Relaxed structures: Im-3m Li(100) on Fd-3m ScNi2(100)

2 cells of Li(100) on 1 of ScNi2(100), with [011] along [011]; the film is strained by −1.6% and −1.6% in the plane and +3.1% along its normal. The learned potential PET-MAD placed the film on the substrate, for up to three pairs of terminations. DFT then relaxed up to 6 Å on each side of the interface, with the rest of the substrate held and the rest of the film rigid, and the same atoms of each slab alone.

The interface (Li14Ni14Sc7), relaxed in r2SCAN+rVV10:
35
Lattice="4.835 0 0 0 4.835 0 0 0 35.84" pbc="T T F"
Sc 2.417 4.831 6.828
Ni 0.003 1.257 7.626
Ni 0.004 3.576 7.628
Sc 2.417 2.415 8.542
Ni 1.211 0 9.254
Ni 3.619 0 9.251
Sc 0 2.418 10.181
Ni 2.419 1.202 10.99
Ni 2.419 3.632 10.991
Sc 0 0.001 11.857
Ni 1.211 2.418 12.694
Ni 3.63 2.418 12.692
Sc 2.419 0 13.537
Ni 0.003 1.205 14.396
Ni 0.003 3.63 14.396
Sc 2.426 2.418 15.224
Ni 1.224 0 16.085
Ni 3.624 0 16.09
Sc 0.011 2.418 16.929
Ni 2.423 1.236 17.737
Ni 2.423 3.599 17.737
Li 0.033 0.001 18.488
Li 3.652 2.418 19.719
Li 1.188 2.419 19.82
Li 2.469 0.002 20
Li 0.078 0.006 21.826
Li 2.56 2.426 22.284
Li 2.538 0.01 23.879
Li 0.12 2.427 23.879
Li 0.117 0.013 25.614
Li 2.535 2.43 25.614
Li 2.534 0.018 27.358
Li 0.116 2.435 27.358
Li 0.113 0.02 29.259
Li 2.53 2.437 29.259

The strained slab of Im-3m Li(100) alone (Li14), relaxed in r2SCAN+rVV10:
14
Lattice="4.835 0 0 0 4.835 0 0 0 24" pbc="T T F"
Li 0.148 0.015 6.48
Li 2.565 2.432 6.48
Li 2.567 0.013 8.352
Li 0.149 2.431 8.352
Li 0.15 0.011 10.167
Li 2.568 2.429 10.167
Li 2.569 0.01 12
Li 0.152 2.427 12
Li 0.149 0.012 13.736
Li 2.566 2.43 13.736
Li 2.565 0.017 15.479
Li 0.147 2.435 15.479
Li 0.144 0.02 17.38
Li 2.562 2.437 17.38

The interface (Li14Ni14Sc7), relaxed in r2SCAN+rVV10:
35
Lattice="4.835 0 0 0 4.835 0 0 0 35.84" pbc="T T F"
Ni 4.834 3.244 6.654
Sc 2.417 2.343 7.11
Ni 1.175 0.001 7.968
Ni 3.652 0 7.969
Sc 4.834 2.349 8.867
Ni 2.415 1.216 9.632
Ni 2.415 3.637 9.635
Sc 0 4.809 10.512
Ni 1.214 2.417 11.361
Ni 3.617 2.417 11.357
Sc 2.418 0 12.2
Ni 0.002 1.202 13.049
Ni 0.002 3.633 13.055
Sc 2.433 2.418 13.879
Ni 1.213 0.002 14.772
Ni 3.615 0.002 14.766
Sc 0.046 2.419 15.533
Ni 2.438 1.23 16.483
Ni 2.44 3.611 16.483
Sc 0.061 0.002 17.224
Ni 3.873 2.419 17.938
Li 1.37 2.423 18.646
Li 2.755 0.006 18.903
Li 0.465 0.015 20.431
Li 3.535 2.43 20.406
Li 0.971 2.434 22.143
Li 3.066 0.015 22.197
Li 0.818 0.016 24.002
Li 3.235 2.433 24.002
Li 3.232 0.019 25.738
Li 0.815 2.436 25.738
Li 0.814 0.024 27.481
Li 3.231 2.441 27.481
Li 3.228 0.026 29.382
Li 0.81 2.443 29.382

The interface (Li14Ni14Sc7), relaxed in r2SCAN+rVV10:
35
Lattice="4.835 0 0 0 4.835 0 0 0 35.84" pbc="T T F"
Ni 0.001 1.256 6.778
Ni 0 3.581 6.78
Sc 2.417 2.417 7.336
Ni 1.211 0.001 8.349
Ni 3.624 0.001 8.35
Sc 0.001 2.417 9.126
Ni 2.419 1.217 10.003
Ni 2.418 3.616 10.002
Sc 0.001 4.835 10.836
Ni 1.209 2.418 11.7
Ni 3.626 2.418 11.7
Sc 2.417 4.834 12.536
Ni 4.831 1.202 13.399
Ni 4.831 3.632 13.399
Sc 2.418 2.417 14.212
Ni 1.213 0 15.124
Ni 3.612 4.835 15.135
Sc 0.004 2.417 15.828
Ni 2.419 1.252 16.841
Ni 2.418 3.582 16.841
Sc 0.021 4.835 17.48
Li 3.644 2.417 18.788
Li 2.348 4.835 19.113
Li 1.245 2.416 19.604
Li 4.494 4.832 20.654
Li 3.95 2.412 21.984
Li 1.867 4.825 22.109
Li 1.66 2.408 23.948
Li 4.077 4.825 23.948
Li 4.074 2.411 25.684
Li 1.657 4.828 25.684
Li 1.656 2.415 27.427
Li 4.073 4.833 27.427
Li 1.652 0 29.328
Li 4.07 2.418 29.328
